Relaxed structures: Fm-3m NaBr(100) on P-3m1 Ba5Nb4O15(0001)

5 cells of NaBr(100) on 3 of Ba5Nb4O15(0001), with [001] along [11-20]; the film is strained by +2.1% and −1.7% in the plane and +0.2% along its normal. The learned potential PET-MAD placed the film on the substrate, for up to three pairs of terminations. DFT then relaxed up to 6 Å on each side of the interface, with the rest of the substrate held and the rest of the film rigid, and the same atoms of each slab alone.

The interface (30 Ba, 35 Br, 35 Na, 24 Nb and 90 O atoms), relaxed in r2SCAN+rVV10:
214
Lattice="5.789 0 0 -2.8945 15.0403 0 0 0 56" pbc="T T F"
Ba 0.001 3.347 6.84
Ba 2.896 8.36 6.84
Ba 0.001 13.374 6.84
O 1.411 0.825 7.096
O 4.366 0.81 7.099
O 2.9 3.378 7.1
O 1.471 5.823 7.099
O 4.305 5.839 7.096
O 0.005 8.391 7.1
O -1.423 10.836 7.099
O 1.411 10.852 7.096
O 2.9 13.405 7.1
Nb 0 0.001 7.914
Nb 2.894 5.015 7.914
Nb -0.001 10.028 7.914
Ba 2.894 1.672 9.156
Ba -0.001 6.685 9.156
Ba 2.894 11.698 9.156
O -0.002 1.716 9.409
O 1.41 4.155 9.41
O 4.381 4.158 9.408
O 2.893 6.729 9.409
O -1.484 9.168 9.41
O 1.487 9.171 9.408
O -0.002 11.743 9.409
O -1.408 14.184 9.408
O 1.411 14.182 9.41
Nb 0 3.344 10.454
Nb 2.895 8.357 10.454
Nb 0 13.371 10.454
Ba 0 0 11.686
O 2.894 0 11.686
O 1.447 2.507 11.686
O 4.342 2.507 11.686
O 0 5.013 11.686
Ba 2.894 5.013 11.686
O -1.447 7.52 11.686
O 1.447 7.52 11.686
Ba 0 10.027 11.686
O 2.895 10.027 11.686
O -1.447 12.534 11.686
O 1.447 12.534 11.686
Nb 2.894 1.671 12.924
Nb 0 6.685 12.924
Nb 2.894 11.698 12.924
O 1.469 0.848 13.948
O 4.32 0.848 13.948
O 2.894 3.317 13.948
O 1.426 5.861 13.948
O 4.363 5.861 13.948
O 0 8.331 13.948
O -1.469 10.875 13.948
O 1.469 10.875 13.948
O 2.894 13.344 13.948
Ba 0 3.342 14.142
Ba 2.894 8.356 14.142
Ba 0 13.369 14.142
Nb 0 0 15.419
Nb 2.894 5.013 15.419
Nb 0 10.027 15.419
O 0 1.647 16.247
O 1.469 4.19 16.247
O 4.321 4.19 16.247
O 2.894 6.66 16.247
O -1.426 9.204 16.247
O 1.426 9.204 16.247
O 0 11.673 16.247
O -1.469 14.217 16.247
O 1.469 14.217 16.247
Ba 2.894 1.671 16.724
Ba 0 6.685 16.724
Ba 2.894 11.698 16.724
Ba 0 3.342 18.4
Ba 2.894 8.356 18.4
Ba 0 13.369 18.4
O 1.426 0.823 18.878
O 4.363 0.823 18.878
O 2.894 3.367 18.878
O 1.468 5.837 18.878
O 4.321 5.837 18.878
O 0 8.38 18.878
O -1.426 10.85 18.878
O 1.426 10.85 18.878
O 2.894 13.394 18.878
Nb 0 0 19.706
Nb 2.894 5.013 19.706
Nb 0 10.027 19.706
Ba 2.894 1.671 20.982
Ba 0 6.685 20.982
Ba 2.894 11.698 20.982
O 0 1.696 21.177
O 1.426 4.165 21.177
O 4.363 4.165 21.177
O 2.894 6.709 21.177
O -1.469 9.179 21.177
O 1.469 9.179 21.177
O 0 11.723 21.177
O -1.426 14.192 21.177
O 1.426 14.192 21.177
Nb 0 3.342 22.201
Nb 2.894 8.356 22.201
Nb 0 13.369 22.201
Ba 0 0 23.439
O 2.894 0 23.439
O 1.447 2.507 23.439
O 4.342 2.507 23.439
O 0 5.013 23.439
Ba 2.894 5.013 23.439
O -1.447 7.52 23.439
O 1.447 7.52 23.439
Ba 0 10.027 23.439
O 2.895 10.027 23.439
O -1.447 12.534 23.439
O 1.447 12.534 23.439
Nb 2.891 1.687 24.673
Nb -0.001 6.679 24.68
Nb 2.894 11.697 24.655
O 1.481 0.826 25.713
O 4.324 0.907 25.705
O 2.812 3.325 25.692
O 4.411 5.814 25.736
O 1.447 5.894 25.709
O -0.032 8.312 25.716
O -1.479 10.894 25.739
O 1.474 10.894 25.681
O 2.912 13.339 25.695
Ba -0.034 3.35 25.927
Ba 0.014 13.367 25.91
Ba 2.917 8.347 25.951
Nb 0.048 0.008 27.16
Nb 2.832 4.981 27.224
Nb 0.008 10.075 27.194
O 1.444 9.209 27.925
O 1.472 14.259 27.896
O 4.096 3.926 28.04
O 3.049 6.608 28.017
O 0.111 11.689 28.036
O 0.072 1.622 28.061
O 1.286 4.427 28.073
O -1.372 9.262 28.105
O -1.504 14.178 28.06
Ba 0.032 6.875 28.327
Ba 2.906 11.731 28.293
Ba 2.954 1.408 28.469
Na -0.131 3.37 29.503
Br 4.624 5.592 31.227
Na 4.09 8.584 31.197
Br 1.191 14.332 31.214
Br 1.24 8.465 31.262
Br 1.706 2.428 31.358
Br -1.857 11.487 31.402
Na -1.723 14.523 31.391
Na 1.792 5.362 31.532
Na 0.978 11.46 31.53
Br -1.592 8.47 34.23
Na 1.287 14.598 34.209
Na 1.396 2.434 34.293
Br 4.299 2.484 34.349
Na 4.363 5.407 34.291
Br 1.457 5.483 34.331
Na 1.301 8.464 34.279
Br 1.232 11.473 34.349
Br -1.606 14.457 34.294
Na -1.668 11.477 34.368
Br 1.338 2.459 37.254
Na 4.233 2.459 37.254
Na 1.338 5.467 37.254
Br 4.233 5.467 37.254
Na -1.556 8.475 37.254
Br 1.338 8.475 37.254
Br -1.556 11.483 37.254
Na 1.338 11.483 37.254
Na -1.556 14.491 37.254
Br 1.338 14.491 37.254
Na 1.338 2.459 40.205
Br 4.233 2.459 40.205
Br 1.338 5.467 40.205
Na 4.233 5.467 40.205
Br -1.556 8.475 40.205
Na 1.338 8.475 40.205
Na -1.556 11.483 40.205
Br 1.338 11.483 40.205
Br -1.556 14.491 40.205
Na 1.338 14.491 40.205
Br 1.338 2.459 43.155
Na 4.233 2.459 43.155
Na 1.338 5.467 43.155
Br 4.233 5.467 43.155
Na -1.556 8.475 43.155
Br 1.338 8.475 43.155
Br -1.556 11.483 43.155
Na 1.338 11.483 43.155
Na -1.556 14.491 43.155
Br 1.338 14.491 43.155
Na 1.349 2.464 46.125
Br 4.237 2.457 46.089
Br 1.343 5.465 46.089
Na 4.244 5.473 46.125
Br -1.552 8.473 46.089
Na 1.349 8.48 46.125
Na -1.545 11.489 46.125
Br 1.343 11.481 46.089
Br -1.552 14.489 46.089
Na 1.349 14.497 46.125
Na 4.238 2.459 48.986
Na 1.343 5.467 48.986
Na -1.551 8.475 48.986
Na 1.343 11.483 48.986
Na -1.551 14.491 48.986
Br 1.343 2.456 49.117
Br 4.237 5.464 49.117
Br 1.343 8.472 49.117
Br -1.552 11.48 49.117
Br 1.343 14.488 49.117

The strained slab of Fm-3m NaBr(100) alone (35 Br and 35 Na atoms), relaxed in r2SCAN+rVV10:
70
Lattice="5.789 0 0 -2.8945 15.0403 0 0 0 32" pbc="T T F"
Br 1.34 2.461 7.089
Br 4.237 5.468 7.1
Br 1.345 8.482 7.093
Br -1.556 11.486 7.092
Br 1.339 14.492 7.096
Na 4.235 2.461 7.228
Na 1.341 5.47 7.232
Na -1.553 8.473 7.224
Na 1.34 11.485 7.221
Na -1.557 14.488 7.227
Na 1.341 2.472 10.069
Br 4.234 2.469 10.116
Br 1.338 5.473 10.112
Na 4.235 5.469 10.079
Br -1.552 8.481 10.112
Na 1.344 8.483 10.075
Na -1.556 11.49 10.074
Br 1.337 11.493 10.117
Br -1.555 14.505 10.115
Na 1.34 14.5 10.075
Br 1.334 2.466 13.048
Na 4.229 2.466 13.048
Na 1.334 5.474 13.048
Br 4.229 5.474 13.048
Na -1.56 8.483 13.048
Br 1.334 8.483 13.048
Br -1.56 11.491 13.048
Na 1.334 11.491 13.048
Na -1.56 14.499 13.048
Br 1.334 14.499 13.048
Na 1.334 2.466 15.998
Br 4.229 2.466 15.998
Br 1.334 5.474 15.998
Na 4.229 5.474 15.998
Br -1.56 8.483 15.998
Na 1.334 8.483 15.998
Na -1.56 11.491 15.998
Br 1.334 11.491 15.998
Br -1.56 14.499 15.998
Na 1.334 14.499 15.998
Br 1.334 2.466 18.949
Na 4.229 2.466 18.949
Na 1.334 5.474 18.949
Br 4.229 5.474 18.949
Na -1.56 8.483 18.949
Br 1.334 8.483 18.949
Br -1.56 11.491 18.949
Na 1.334 11.491 18.949
Na -1.56 14.499 18.949
Br 1.334 14.499 18.949
Na 1.345 2.472 21.918
Br 4.234 2.465 21.883
Br 1.339 5.473 21.883
Na 4.24 5.48 21.918
Br -1.556 8.481 21.883
Na 1.345 8.488 21.918
Na -1.549 11.496 21.918
Br 1.339 11.489 21.883
Br -1.556 14.497 21.883
Na 1.345 14.504 21.918
Na 4.234 2.466 24.78
Na 1.339 5.474 24.78
Na -1.555 8.482 24.78
Na 1.339 11.491 24.78
Na -1.555 14.499 24.78
Br 1.339 2.463 24.911
Br 4.234 5.471 24.911
Br 1.339 8.479 24.911
Br -1.555 11.488 24.911
Br 1.339 14.495 24.911
